Relaxed crystal structures

Y6Cu11O24 (P-1), relaxed in r2SCAN+U:
{"group": "P-1", "cell": {"a": 6.272, "b": 8.126, "c": 9.873, "alpha": 114.07, "beta": 97.23, "gamma": 91.33}, "sites": [["Y", "2i", 0.0747, 0.7109, 0.1768], ["Y", "2i", 0.2474, 0.631, 0.5013], ["Y", "2i", 0.4246, 0.0381, 0.8295], ["Cu", "1a", 0, 0, 0], ["Cu", "1e", 0.5, 0.5, 0], ["Cu", "1f", 0.5, 0, 0.5], ["Cu", "2i", 0.1597, 0.164, 0.3386], ["Cu", "2i", 0.1615, 0.6702, 0.8385], ["Cu", "2i", 0.3297, 0.3346, 0.6653], ["Cu", "2i", 0.336, 0.3372, 0.1655], ["O", "2i", 0.0149, 0.3578, 0.3394], ["O", "2i", 0.0337, 0.003, 0.8178], ["O", "2i", 0.0404, 0.2946, 0.6181], ["O", "2i", 0.0613, 0.3864, 0.0807], ["O", "2i", 0.2904, 0.078, 0.056], ["O", "2i", 0.2992, 0.9308, 0.5871], ["O", "2i", 0.3016, 0.3168, 0.8414], ["O", "2i", 0.3111, 0.968, 0.3275], ["O", "2i", 0.3344, 0.7022, 0.0139], ["O", "2i", 0.3611, 0.3389, 0.4838], ["O", "2i", 0.3756, 0.5965, 0.2794], ["O", "2i", 0.3882, 0.7186, 0.756]]}

CuVO3 (R3c), relaxed in r2SCAN+U:
{"group": "R3c", "cell": {"a": 5.059, "c": 13.594}, "sites": [["Cu", "6a", 0, 0, 0.285], ["V", "6a", 0, 0, 0.013], ["O", "18b", 0.0531, 0.3299, 0.0685]]}

CuCoO2 (P63/mmc), relaxed in r2SCAN+U:
{"group": "P6_3/mmc", "cell": {"a": 2.833, "c": 11.328}, "sites": [["Cu", "2c", "1/3", "2/3", 0.25], ["Co", "2a", 0, 0, 0], ["O", "4f", "1/3", "2/3", 0.0861]]}

CuTaO3 (R-3), relaxed in r2SCAN+U:
{"group": "R-3", "cell": {"a": 5.286, "c": 14.559}, "sites": [["Cu", "6c", 0, 0, 0.3743], ["Ta", "6c", 0, 0, 0.1519], ["O", "18f", 0.3213, 0.0338, 0.2415]]}

LiTaO3 (R-3), relaxed in r2SCAN+U:
{"group": "R-3", "cell": {"a": 5.213, "c": 14.244}, "sites": [["Li", "6c", 0, 0, 0.3585], ["Ta", "6c", 0, 0, 0.1478], ["O", "18f", 0.3171, 0.0299, 0.2441]]}

CuCo2O4 (I41/amd), relaxed in r2SCAN+U:
{"group": "I4_1/amd", "origin": 2, "cell": {"a": 5.869, "c": 7.494}, "sites": [["Cu", "4a", 0, 0.75, 0.125], ["Co", "8d", 0, 0, 0.5], ["O", "16h", 0, 0.4593, 0.2477]]}

LiCuO2 (P21/c), relaxed in HSE06:
{"group": "P2_1/c", "cell": {"a": 4.84, "b": 6.232, "c": 4.948, "beta": 101.95}, "sites": [["Li", "4e", 0.225, 0.1125, 0.4842], ["Cu", "4e", 0.2744, 0.6289, 0.5101], ["O", "4e", 0.064, 0.6785, 0.7732], ["O", "4e", 0.4917, 0.0699, 0.2234]]}

Cu2Pd3O8 (C2/m), relaxed in r2SCAN+U:
{"group": "C2/m", "cell": {"a": 9.622, "b": 5.858, "c": 5.206, "beta": 101.08}, "sites": [["Pd", "2c", 0, 0, 0.5], ["Pd", "4g", 0, 0.253, 0], ["Cu", "4i", 0.2867, 0, 0.4365], ["O", "8j", 0.1249, 0.2297, 0.3606], ["O", "4i", 0.1078, 0, 0.865], ["O", "4i", 0.6079, 0, 0.8779]]}

CuCoO2 (C2/m), relaxed in r2SCAN+U:
{"group": "C2/m", "cell": {"a": 5.567, "b": 2.858, "c": 5.719, "beta": 119.48}, "sites": [["Cu", "2a", 0, 0, 0], ["Co", "2d", 0, 0.5, 0.5], ["O", "4i", 0.306, 0, 0.7348]]}

CuCoO2 (P42/mmc), relaxed in r2SCAN+U:
{"group": "P4_2/mmc", "cell": {"a": 2.999, "c": 10.069}, "sites": [["Cu", "2b", 0.5, 0.5, 0], ["Co", "2e", 0, 0, 0.25], ["O", "4i", 0, 0.5, 0.1264]]}
